Relaxed structures from a DFT study of interstitial H in amorphous InGaZnO4 (cooled at 3 K/ps)

They can include metastable forms and reference structures, such as a clean host or a free molecule. Learned potentials proposed many of the starting structures, and made any amorphous part.

A periodic cell (Ga24HIn24O96Zn24, charge +1), relaxed in r2SCAN:
169
Lattice="12.7568 0 0 0 12.7568 0 0 0 12.7568" pbc="T T T"
Zn 2.549 10.679 0.081
O 9.628 1.135 0.215
O 12.375 8.266 0.162
O 4.778 10.372 0.334
O 4.886 3.939 0.362
O 2.525 8.615 0.359
Ga 8.536 9.03 0.418
O 9.844 10.472 0.431
O 5.207 7.363 0.514
O 9.489 7.436 0.598
O 5.15 0.754 0.742
O 1.624 5.406 0.677
Zn 12.505 4.76 0.991
Ga 4.239 8.755 1.077
Zn 5.24 5.629 1.223
In 11.877 10.152 1.158
O 11.789 2.984 1.319
Ga 8.375 4.34 1.28
In 6.22 11.669 1.281
Zn 5.732 2.534 1.42
O 2.551 2.372 1.482
In 1.155 7.433 1.497
Zn 12.488 1.011 1.614
O 2.412 11.803 1.732
O 7.111 5.551 1.768
O 7.609 2.741 1.909
Zn 8.936 1.243 1.986
Zn 2.571 4.291 2.035
O 7.683 9.658 1.953
O 11.466 12.054 2.198
O 12.178 6.231 2.288
O 9.745 4.771 2.428
O 7.867 12.444 2.406
In 3.581 0.757 2.48
In 10.172 6.888 2.564
O 0.568 9.3 2.566
In 9.319 10.938 2.641
O 10.64 9.174 2.796
O 4.18 5.259 2.899
O 3.818 8.994 2.903
O 5.041 12.052 3.046
O 4.951 2.313 3.206
In 11.092 3.303 3.295
O 2.085 6.823 3.276
In 1.987 10.61 3.35
O 12.561 1.412 3.536
Ga 7.08 6.064 3.541
O 1.347 3.881 3.554
O 9.58 1.957 3.748
Ga 3.904 7.161 3.676
O 8.519 7.196 3.775
O 5.808 7.367 3.801
Zn 7.707 2.798 3.923
Zn 7.342 8.791 3.865
Ga 4.786 3.905 4.033
Ga 12.041 9.293 4.025
Zn 4.794 10.324 4.003
Zn 6.686 12.458 4.058
Ga 11.723 12.477 4.103
In 0.539 5.707 4.253
O 2.565 0.907 4.432
Ga 1.275 2.269 4.434
O 6.615 4.402 4.397
O 6.628 10.505 4.508
O 0.128 11.012 4.517
O 9.925 11.76 4.474
O 11.629 4.528 4.838
O 12.42 7.555 4.769
O 7.34 1.216 5.023
O 3.152 10.633 5.102
O 3.655 3.956 5.486
O 3.642 7.186 5.534
In 9.364 0.848 5.692
O 11.132 9.457 5.713
O 11.435 0.548 5.827
H 0.91 8.417 5.757
O 8.229 9.141 6.088
O 0.876 2.511 6.245
Zn 10.335 4.743 6.195
Ga 11.275 7.679 6.204
Zn 9.607 10.589 6.207
In 3.015 12.506 6.202
O 8.795 3.435 6.294
Ga 3.103 5.568 6.255
O 9.844 6.601 6.306
Zn 7.029 4.382 6.41
O 1.279 5.667 6.503
O 1.161 8.979 6.519
O 5.219 12.258 6.498
Zn 6.279 1.162 6.597
O 7.032 6.266 6.556
In 6.661 10.492 6.662
Zn 5.379 7.133 6.761
In 3.248 9.17 6.817
O 8.26 12.005 6.772
Ga 8.325 7.49 6.865
O 5.273 9.008 6.878
In 12.611 10.634 6.855
Ga 12.736 1.073 7.001
O 1.057 12.318 6.985
Zn 3.87 2.82 7.078
O 5.876 3.008 7.194
Zn 0.708 3.988 7.536
O 4.346 5.671 7.616
O 10.809 11.068 7.807
O 3.445 1.093 7.928
O 11.844 7.652 7.925
O 9.814 1.323 7.994
Ga 9.326 3.112 8.058
O 10.815 4.182 8.09
O 3.23 10.983 8.073
In 0.953 6.989 8.347
O 2.59 3.656 8.39
O 2.786 7.893 8.419
O 6.573 0.928 8.631
In 4.897 12.278 8.642
O 12.634 1.659 8.734
O 8.542 7.9 8.657
In 8.324 12.431 8.82
O 6.706 10.838 8.928
Ga 6.412 2.726 9.046
Ga 3.791 4.898 9.144
Zn 10.349 7.548 9.093
O 0.344 5.073 9.197
O 0.277 10.297 9.172
O 8.032 3.601 9.27
Ga 1.975 11.084 9.396
Ga 10.945 1.283 9.613
In 2.069 1.905 9.55
Ga 11.073 10.621 9.563
Zn 8.034 9.373 9.694
O 5.044 3.725 9.767
Ga 11.427 4.572 9.883
O 9.247 10.878 10.048
O 1.623 12.681 10.211
O 10.105 5.955 10.258
O 9.078 0.849 10.396
O 1.158 7.321 10.536
In 3.261 7.981 10.47
O 5.198 8.555 10.512
O 11.102 8.864 10.486
O 10.958 2.892 10.574
O 11.416 12.373 10.563
Zn 8.452 5.01 10.678
O 3.39 5.803 10.662
O 4.795 12.158 10.687
O 2.468 10.005 10.853
In 0.428 9.151 11.116
O 1.34 3.206 11.17
In 5.867 10.404 11.177
O 3.429 1.748 11.298
O 6.389 2.232 11.279
In 1.392 5.281 11.276
O 6.722 5.505 11.301
Ga 0.285 12.487 11.449
Ga 5.621 4.041 11.488
Zn 6.263 7.331 11.608
O 7.586 8.865 11.611
Ga 5.016 0.939 11.673
Zn 8.285 2.094 11.663
O 12.027 5.254 11.858
In 10.945 7.066 11.93
In 9.291 12.063 11.883
O 7.22 11.716 12.192
O 8.929 3.881 12.331
O 0.38 10.89 12.379
Ga 2.077 2.17 12.504
Zn 10.728 2.823 12.48
O 0.596 0.995 12.692

A periodic cell (Ga24HIn24O96Zn24, charge +1), relaxed in HSE06:
169
Lattice="12.7568 0 0 0 12.7568 0 0 0 12.7568" pbc="T T T"
Zn 2.527 10.669 0.113
O 9.614 1.124 0.206
O 12.387 8.271 0.161
O 4.91 3.948 0.343
O 2.517 8.638 0.405
Ga 8.551 9.039 0.408
O 4.793 10.373 0.35
O 9.856 10.478 0.419
O 5.192 7.365 0.515
O 9.512 7.448 0.578
O 5.148 0.761 0.729
O 1.613 5.417 0.683
Zn 12.491 4.775 0.994
Ga 4.239 8.76 1.087
Zn 5.24 5.631 1.224
In 11.882 10.146 1.156
O 11.777 2.991 1.327
Ga 8.37 4.326 1.275
In 6.211 11.701 1.271
Zn 5.718 2.54 1.42
O 2.566 2.369 1.476
In 1.155 7.44 1.509
Zn 12.481 1.016 1.612
O 7.114 5.539 1.762
O 2.424 11.807 1.769
O 7.603 2.739 1.918
Zn 8.918 1.238 1.981
Zn 2.555 4.293 2.043
O 7.726 9.643 1.96
O 11.463 12.045 2.193
O 12.165 6.248 2.293
O 9.748 4.772 2.4
O 7.875 12.421 2.395
In 3.582 0.765 2.501
In 10.158 6.886 2.54
O 0.569 9.308 2.571
In 9.337 10.933 2.627
O 10.652 9.174 2.786
O 4.177 5.258 2.897
O 3.831 8.986 2.914
O 5.059 12.071 3.038
O 4.941 2.327 3.206
In 11.072 3.308 3.291
O 2.082 6.81 3.274
In 1.965 10.621 3.368
O 12.559 1.407 3.536
Ga 7.084 6.055 3.529
O 1.342 3.885 3.568
O 9.582 1.954 3.745
Ga 3.902 7.162 3.679
O 8.523 7.18 3.761
O 5.811 7.349 3.783
Zn 7.319 8.776 3.823
Zn 7.704 2.789 3.933
Ga 4.785 3.916 4.035
Ga 12.04 9.288 4.023
Zn 4.782 10.349 3.994
Zn 6.717 12.428 4.056
Ga 11.717 12.476 4.096
In 0.526 5.711 4.244
O 2.571 0.925 4.446
Ga 1.262 2.269 4.435
O 6.616 4.405 4.398
O 6.617 10.484 4.518
O 0.115 11.015 4.506
O 9.92 11.755 4.461
O 11.614 4.537 4.815
O 12.442 7.562 4.786
O 7.354 1.198 5.027
O 3.145 10.658 5.097
O 3.669 3.972 5.494
O 3.648 7.185 5.532
In 9.366 0.819 5.682
O 11.136 9.456 5.705
O 11.425 0.544 5.821
H 0.894 8.427 5.76
O 8.223 9.144 6.128
O 0.852 2.509 6.238
Zn 10.335 4.756 6.196
Ga 11.282 7.688 6.205
Zn 9.605 10.575 6.214
In 3.009 12.513 6.209
O 8.791 3.461 6.3
Ga 3.102 5.578 6.254
O 9.85 6.618 6.314
Zn 7.027 4.396 6.415
O 1.283 5.664 6.512
O 1.168 9.024 6.482
O 5.216 12.248 6.509
Zn 6.29 1.146 6.601
O 7.023 6.279 6.601
In 6.655 10.481 6.665
Zn 5.366 7.141 6.797
In 3.238 9.188 6.81
In 12.61 10.639 6.847
O 8.263 12.002 6.779
Ga 8.329 7.491 6.888
O 5.251 9.02 6.896
Ga 12.726 1.07 6.995
O 1.048 12.32 6.959
Zn 3.875 2.82 7.081
O 5.88 2.999 7.192
Zn 0.725 3.984 7.535
O 4.316 5.681 7.634
O 10.825 11.048 7.805
O 3.445 1.084 7.924
O 11.864 7.65 7.919
O 9.815 1.326 7.994
Ga 9.328 3.11 8.049
O 10.812 4.179 8.092
O 3.221 10.987 8.081
O 2.592 3.633 8.401
In 0.948 6.963 8.361
O 2.752 7.909 8.395
O 6.571 0.922 8.632
In 4.898 12.269 8.638
O 12.636 1.644 8.73
O 8.564 7.902 8.672
In 8.315 12.424 8.82
O 6.713 10.837 8.924
Ga 6.413 2.721 9.036
Zn 10.371 7.546 9.097
Ga 3.784 4.878 9.151
O 0.346 5.067 9.205
O 0.276 10.306 9.191
O 8.035 3.586 9.266
Ga 1.975 11.076 9.41
Ga 10.945 1.281 9.608
In 2.067 1.893 9.556
Ga 11.084 10.627 9.565
Zn 8.037 9.376 9.7
O 5.055 3.727 9.766
Ga 11.428 4.564 9.879
O 9.259 10.883 10.043
O 1.619 12.677 10.212
O 10.125 5.952 10.265
O 9.078 0.831 10.386
In 3.26 7.983 10.42
O 1.163 7.324 10.537
O 5.182 8.568 10.526
O 11.118 8.863 10.49
O 10.964 2.886 10.574
O 3.366 5.815 10.638
O 11.421 12.378 10.561
Zn 8.46 5.01 10.667
O 4.822 12.158 10.677
O 2.464 9.987 10.855
In 0.435 9.15 11.117
O 1.368 3.215 11.174
In 5.86 10.403 11.195
O 3.418 1.723 11.293
O 6.385 2.228 11.27
In 1.392 5.286 11.288
O 6.729 5.514 11.28
Ga 0.284 12.485 11.45
Ga 5.651 4.043 11.478
Zn 8.285 2.087 11.639
Zn 6.253 7.338 11.616
O 7.578 8.875 11.618
Ga 5.013 0.942 11.663
O 12.035 5.266 11.861
In 10.967 7.073 11.923
In 9.284 12.059 11.876
O 7.224 11.699 12.201
O 8.915 3.868 12.326
O 0.383 10.89 12.382
Ga 2.082 2.163 12.504
Zn 10.715 2.815 12.483
O 0.599 0.991 12.691

A periodic cell (Ga24HIn24O96Zn24, net moment 1 μB), relaxed in r2SCAN:
169
Lattice="12.7568 0 0 0 12.7568 0 0 0 12.7568" pbc="T T T"
Zn 2.569 10.669 0.079
O 9.636 1.134 0.201
O 12.401 8.249 0.164
O 4.801 10.355 0.332
O 4.911 3.925 0.357
O 2.524 8.618 0.388
Ga 8.593 9.011 0.411
O 9.875 10.471 0.415
O 5.203 7.349 0.496
O 1.677 5.38 0.62
O 5.174 0.735 0.741
O 9.547 7.431 0.663
Zn 12.567 4.7 0.924
Ga 4.247 8.743 1.078
Zn 5.255 5.619 1.221
In 11.9 10.134 1.172
O 11.788 2.962 1.304
Ga 8.419 4.354 1.293
In 6.252 11.646 1.277
Zn 5.771 2.52 1.405
O 2.57 2.347 1.474
In 1.166 7.385 1.479
Zn 12.507 1 1.611
O 2.433 11.781 1.738
O 7.126 5.539 1.76
O 7.642 2.747 1.909
O 7.684 9.692 1.896
Zn 8.959 1.248 1.979
Zn 2.568 4.269 2.019
O 12.22 6.146 2.196
O 11.477 12.054 2.2
O 7.894 12.442 2.404
In 3.607 0.732 2.482
O 9.744 4.778 2.501
O 0.566 9.241 2.592
In 9.354 10.953 2.639
In 10.279 6.892 2.686
O 10.65 9.226 2.794
O 4.17 5.233 2.881
O 3.824 8.99 2.91
O 5.077 12.019 3.052
O 4.982 2.289 3.184
In 11.122 3.294 3.292
O 2.067 6.814 3.285
In 1.994 10.557 3.336
O 12.596 1.397 3.528
O 1.334 3.875 3.536
Ga 7.11 6.055 3.535
O 9.602 1.946 3.743
Ga 3.898 7.137 3.655
O 8.511 7.236 3.747
O 5.803 7.348 3.687
Zn 7.27 8.772 3.669
Zn 7.742 2.8 3.933
Ga 4.801 3.881 4.006
Zn 4.811 10.308 4.049
Ga 12.05 9.252 4.056
Zn 6.722 12.422 4.06
Ga 11.752 12.462 4.113
In 0.521 5.71 4.259
O 2.598 0.918 4.432
Ga 1.296 2.271 4.438
O 6.622 4.395 4.384
O 11.961 7.371 4.515
O 6.681 10.447 4.506
O 0.144 10.99 4.509
O 9.946 11.746 4.494
O 11.65 4.468 4.872
O 7.356 1.199 5.011
O 3.143 10.643 5.086
O 3.655 3.892 5.446
O 3.673 7.124 5.5
In 9.378 0.831 5.689
O 11.167 9.431 5.742
O 11.449 0.585 5.804
Zn 10.32 4.758 6.183
Ga 3.121 5.515 6.207
Ga 11.207 7.636 6.182
Zn 9.654 10.592 6.248
In 3.02 12.5 6.197
O 0.906 2.494 6.254
O 8.766 3.453 6.289
O 9.738 6.583 6.312
Zn 6.997 4.402 6.411
O 1.295 5.642 6.429
O 8.276 9.171 6.358
O 6.952 6.29 6.515
O 5.232 12.243 6.49
Zn 6.301 1.14 6.59
O 1.096 8.846 6.625
In 6.654 10.468 6.672
Zn 5.307 7.162 6.815
O 5.188 9.043 6.781
In 3.137 9.145 6.761
O 8.269 12.006 6.777
In 12.716 10.54 6.858
Ga 12.746 1.054 6.997
Ga 8.259 7.453 6.961
O 1.068 12.306 6.97
Zn 3.882 2.799 7.069
O 5.888 2.983 7.183
Zn 0.718 4.007 7.514
O 4.386 5.566 7.557
O 10.917 11.146 7.796
O 3.456 1.075 7.929
O 11.769 7.38 7.888
O 9.811 1.323 7.984
Ga 9.325 3.113 8.041
O 10.82 4.169 8.067
O 3.229 10.966 8.081
In 0.989 7.114 8.188
H 10.119 9.177 8.18
O 2.601 3.634 8.378
O 2.938 7.759 8.362
O 6.568 0.912 8.636
In 4.893 12.255 8.639
O 12.639 1.625 8.734
O 8.369 7.681 8.816
In 8.318 12.426 8.821
O 6.709 10.819 8.938
Ga 6.421 2.715 9.037
Ga 3.8 4.886 9.116
Zn 10.292 7.598 9.087
O 0.378 5.09 9.156
O 0.283 10.28 9.247
O 8.039 3.594 9.268
Ga 1.991 11.071 9.415
In 2.07 1.893 9.542
Ga 10.949 1.283 9.604
Ga 11.094 10.604 9.559
Zn 8.048 9.338 9.675
O 5.055 3.712 9.757
Ga 11.456 4.596 9.835
O 9.258 10.861 10.021
O 10.13 5.967 10.248
O 1.631 12.67 10.22
O 9.085 0.847 10.388
In 3.302 7.963 10.411
O 10.97 2.905 10.547
O 1.208 7.34 10.451
O 5.235 8.547 10.502
O 11.115 8.838 10.52
O 3.434 5.784 10.648
O 11.412 12.367 10.581
Zn 8.472 5.031 10.655
O 4.809 12.146 10.688
O 2.509 9.985 10.855
In 0.459 9.121 11.136
O 1.36 3.199 11.157
In 1.41 5.29 11.194
In 5.894 10.396 11.174
O 3.447 1.733 11.292
O 6.404 2.226 11.281
O 6.74 5.495 11.294
Ga 5.629 4.04 11.476
Ga 0.289 12.47 11.454
Zn 6.293 7.324 11.606
O 7.619 8.854 11.62
Ga 5.035 0.927 11.671
Zn 8.301 2.104 11.661
O 12.065 5.251 11.816
In 9.315 12.057 11.869
In 10.956 7.041 11.95
O 7.239 11.722 12.177
O 8.958 3.896 12.335
O 0.406 10.878 12.393
Ga 2.095 2.163 12.493
Zn 10.743 2.821 12.451
O 0.61 0.988 12.686

A periodic cell (Ga24HIn24O96Zn24, net moment 1 μB), relaxed in HSE06:
169
Lattice="12.7568 0 0 0 12.7568 0 0 0 12.7568" pbc="T T T"
Zn 2.551 10.657 0.106
O 9.619 1.121 0.197
O 12.413 8.248 0.164
O 4.928 3.927 0.34
O 4.814 10.354 0.348
O 2.521 8.629 0.422
Ga 8.599 9.016 0.41
O 9.881 10.475 0.406
O 5.193 7.349 0.502
O 1.664 5.389 0.626
O 9.563 7.441 0.64
O 5.171 0.736 0.732
Zn 12.552 4.715 0.929
Ga 4.248 8.745 1.087
Zn 5.251 5.616 1.218
In 11.903 10.124 1.167
O 11.777 2.967 1.312
Ga 8.408 4.335 1.288
In 6.241 11.667 1.272
Zn 5.754 2.521 1.408
O 2.579 2.343 1.468
In 1.166 7.387 1.49
Zn 12.499 1.002 1.614
O 7.125 5.525 1.75
O 2.442 11.781 1.77
O 7.631 2.742 1.923
O 7.72 9.678 1.912
Zn 8.937 1.243 1.978
Zn 2.555 4.27 2.026
O 12.208 6.164 2.204
O 11.477 12.041 2.196
O 7.897 12.421 2.394
In 3.603 0.739 2.499
O 9.746 4.774 2.468
In 10.264 6.886 2.65
O 0.572 9.249 2.589
In 9.368 10.947 2.614
O 10.661 9.22 2.779
O 4.171 5.234 2.88
O 3.832 8.982 2.918
O 5.083 12.037 3.044
O 4.967 2.301 3.186
In 11.101 3.297 3.288
O 2.067 6.801 3.282
In 1.98 10.563 3.349
O 12.59 1.387 3.533
O 1.331 3.874 3.548
Ga 7.108 6.05 3.514
O 9.603 1.943 3.744
Ga 3.9 7.137 3.66
O 8.519 7.213 3.726
O 5.809 7.337 3.687
Zn 7.276 8.764 3.684
Zn 7.741 2.795 3.949
Ga 4.8 3.891 4.009
Ga 12.052 9.243 4.043
Zn 4.795 10.329 4.039
Zn 6.741 12.401 4.056
Ga 11.748 12.453 4.106
In 0.515 5.708 4.254
O 2.598 0.928 4.445
Ga 1.282 2.268 4.44
O 6.622 4.402 4.385
O 12.001 7.382 4.534
O 6.658 10.443 4.516
O 0.139 10.986 4.497
O 9.936 11.74 4.47
O 11.635 4.477 4.847
O 7.369 1.182 5.019
O 3.132 10.657 5.086
O 3.666 3.907 5.453
O 3.681 7.122 5.5
In 9.38 0.802 5.679
O 11.173 9.438 5.724
O 11.437 0.558 5.805
O 0.877 2.493 6.248
Zn 10.322 4.766 6.185
Ga 3.12 5.524 6.207
Ga 11.22 7.649 6.179
Zn 9.628 10.564 6.199
In 3.011 12.503 6.205
O 8.762 3.471 6.293
O 9.754 6.598 6.31
O 8.247 9.157 6.31
Zn 6.996 4.415 6.416
O 1.299 5.642 6.432
O 5.226 12.234 6.502
Zn 6.304 1.127 6.593
O 6.954 6.297 6.581
O 1.11 8.872 6.64
In 6.646 10.457 6.676
Zn 5.301 7.163 6.837
O 5.174 9.049 6.81
In 3.136 9.164 6.774
In 12.716 10.538 6.846
O 8.278 11.993 6.781
O 1.054 12.301 6.948
Ga 12.736 1.049 6.99
Ga 8.277 7.461 6.971
Zn 3.882 2.803 7.073
O 5.887 2.975 7.181
Zn 0.731 4.009 7.517
O 4.358 5.57 7.574
O 10.912 11.102 7.797
O 3.452 1.066 7.923
O 11.789 7.413 7.879
O 9.811 1.321 7.983
Ga 9.323 3.107 8.032
O 10.812 4.162 8.07
H 10.287 9.445 8.091
O 3.22 10.975 8.095
In 0.989 7.109 8.188
O 2.597 3.613 8.39
O 2.922 7.768 8.355
O 6.567 0.906 8.633
In 4.892 12.251 8.636
O 12.637 1.606 8.73
O 8.435 7.734 8.798
In 8.31 12.417 8.819
O 6.716 10.821 8.931
Ga 6.417 2.71 9.026
Ga 3.79 4.868 9.125
Zn 10.331 7.588 9.097
O 0.371 5.093 9.162
O 8.037 3.574 9.264
O 0.278 10.295 9.271
Ga 1.989 11.065 9.432
In 2.067 1.883 9.548
Ga 10.947 1.282 9.602
Ga 11.104 10.605 9.589
Zn 8.061 9.348 9.689
O 5.059 3.71 9.757
Ga 11.452 4.586 9.834
O 9.268 10.874 10.029
O 1.627 12.668 10.223
O 10.139 5.949 10.267
O 9.085 0.83 10.379
In 3.297 7.96 10.386
O 10.976 2.897 10.55
O 1.21 7.344 10.45
O 5.215 8.557 10.524
O 11.126 8.834 10.533
Zn 8.473 5.021 10.65
O 3.409 5.788 10.632
O 11.417 12.371 10.58
O 4.833 12.144 10.678
O 2.503 9.97 10.861
In 0.466 9.117 11.14
O 1.382 3.204 11.159
In 1.402 5.292 11.201
In 5.885 10.393 11.19
O 3.435 1.708 11.289
O 6.396 2.218 11.273
O 6.739 5.5 11.277
Ga 5.65 4.036 11.467
Ga 0.287 12.467 11.456
Zn 8.296 2.093 11.637
Zn 6.284 7.329 11.616
O 7.609 8.864 11.63
Ga 5.029 0.926 11.666
O 12.072 5.262 11.823
In 10.972 7.046 11.942
In 9.299 12.055 11.868
O 7.237 11.704 12.189
O 8.94 3.875 12.334
O 0.404 10.876 12.396
Ga 2.096 2.155 12.493
Zn 10.727 2.809 12.456
O 0.61 0.984 12.688

A periodic cell (Ga24HIn24O96Zn24, charge -1), relaxed in r2SCAN:
169
Lattice="12.7568 0 0 0 12.7568 0 0 0 12.7568" pbc="T T T"
Zn 2.519 10.658 0.059
O 9.623 1.137 0.204
O 12.412 8.238 0.199
O 4.842 10.363 0.327
O 4.913 3.931 0.368
O 2.549 8.622 0.385
Ga 8.615 9.019 0.401
O 9.896 10.47 0.41
O 5.221 7.358 0.514
O 1.691 5.383 0.628
O 5.199 0.737 0.735
O 9.547 7.43 0.685
Zn 12.582 4.691 0.943
Ga 4.269 8.767 1.076
Zn 5.269 5.627 1.231
In 11.906 10.125 1.179
O 11.782 2.955 1.296
Ga 8.416 4.353 1.31
In 6.293 11.65 1.257
Zn 5.774 2.525 1.414
O 2.621 2.362 1.475
In 1.177 7.387 1.477
Zn 12.515 1.009 1.597
O 2.453 11.765 1.732
O 7.13 5.539 1.787
O 7.638 2.75 1.934
O 7.702 9.708 1.887
Zn 8.963 1.256 1.981
Zn 2.587 4.278 2.021
O 12.231 6.137 2.214
O 11.471 12.068 2.198
O 7.905 12.449 2.419
In 3.624 0.723 2.474
O 9.751 4.776 2.51
O 0.572 9.244 2.612
In 9.374 10.972 2.637
In 10.287 6.89 2.697
O 10.652 9.238 2.804
O 4.18 5.239 2.892
O 3.83 9.003 2.911
O 5.098 12.019 3.042
O 4.99 2.287 3.193
In 11.132 3.287 3.298
O 2.074 6.826 3.288
In 2.004 10.557 3.335
O 12.626 1.414 3.501
O 1.35 3.887 3.535
Ga 7.112 6.064 3.563
Zn 7.272 8.783 3.639
O 9.606 1.946 3.743
Ga 3.904 7.149 3.657
O 8.511 7.254 3.738
O 5.804 7.361 3.683
Zn 7.762 2.81 3.962
Ga 4.81 3.88 4.01
Ga 12.045 9.255 4.067
Zn 4.817 10.32 4.05
Zn 6.734 12.423 4.065
Ga 11.748 12.5 4.101
In 0.525 5.717 4.265
O 2.613 0.924 4.418
Ga 1.312 2.282 4.435
O 6.624 4.399 4.393
O 11.953 7.375 4.518
O 6.686 10.442 4.514
O 0.136 11.016 4.502
O 9.96 11.762 4.506
O 11.655 4.471 4.872
O 7.359 1.201 5.024
O 3.144 10.652 5.087
O 3.669 3.896 5.454
O 3.677 7.134 5.504
O 11.459 0.713 5.737
In 9.384 0.832 5.713
O 11.171 9.429 5.756
O 0.934 2.504 6.25
Zn 10.321 4.785 6.181
Ga 3.134 5.519 6.21
Ga 11.2 7.636 6.197
In 3.031 12.522 6.189
O 8.754 3.48 6.275
O 9.707 6.603 6.273
Zn 9.687 10.628 6.295
Zn 6.984 4.423 6.427
O 1.313 5.64 6.427
O 8.3 9.203 6.43
O 6.944 6.316 6.46
O 5.22 12.236 6.501
Zn 6.305 1.13 6.604
O 1.08 8.877 6.635
In 6.659 10.467 6.682
Zn 5.308 7.179 6.822
O 5.175 9.058 6.802
In 3.124 9.155 6.774
In 12.728 10.607 6.786
O 8.244 12.022 6.784
O 1.085 12.357 6.944
Ga 12.728 1.078 6.99
Ga 8.251 7.466 6.989
Zn 3.884 2.802 7.082
O 5.887 2.984 7.185
Zn 0.721 4.01 7.515
O 4.393 5.581 7.567
O 11.002 11.415 7.683
O 11.775 7.157 7.841
O 3.457 1.077 7.94
O 9.797 1.343 7.98
Ga 9.313 3.126 8.029
O 10.819 4.163 8.043
O 3.183 10.966 8.092
In 0.985 7.118 8.199
H 10.312 9.092 8.208
O 2.607 3.639 8.383
O 2.926 7.768 8.376
O 6.535 0.904 8.641
O 12.638 1.674 8.717
In 4.864 12.238 8.653
O 8.329 7.601 8.84
In 8.303 12.421 8.829
Ga 6.409 2.707 9.044
O 6.708 10.811 8.954
Ga 3.795 4.899 9.124
Zn 10.29 7.462 9.071
O 8.014 3.61 9.24
O 0.386 5.053 9.183
O 0.184 10.228 9.223
Ga 10.945 10.257 9.173
Ga 1.899 11.053 9.391
In 2.046 1.891 9.537
Ga 10.947 1.286 9.607
Zn 8.092 9.285 9.66
O 5.05 3.723 9.76
Ga 11.449 4.569 9.816
O 9.31 10.829 9.956
O 1.578 12.661 10.192
O 10.117 5.878 10.272
O 9.017 0.852 10.374
In 3.265 7.984 10.441
O 10.94 2.912 10.54
O 1.188 7.344 10.464
O 5.203 8.558 10.533
O 11.079 8.659 10.572
Zn 8.447 5.001 10.659
O 3.421 5.792 10.655
O 4.824 12.131 10.702
O 11.367 12.564 10.726
O 2.429 9.986 10.839
In 0.36 9.121 11.12
O 1.367 3.188 11.175
In 1.396 5.285 11.199
In 5.947 10.396 11.168
O 3.45 1.715 11.274
O 6.392 2.232 11.277
O 6.727 5.496 11.311
Ga 5.619 4.042 11.481
Ga 0.261 12.492 11.468
Zn 6.282 7.329 11.601
O 7.631 8.843 11.615
Ga 5.039 0.921 11.666
Zn 8.274 2.061 11.702
In 9.428 12.052 11.807
O 12.072 5.234 11.853
In 10.948 7.004 11.968
O 7.315 11.709 12.167
Zn 10.722 2.825 12.444
O 8.929 3.879 12.352
O 0.383 10.879 12.392
Ga 2.129 2.16 12.501
O 0.708 0.945 12.735
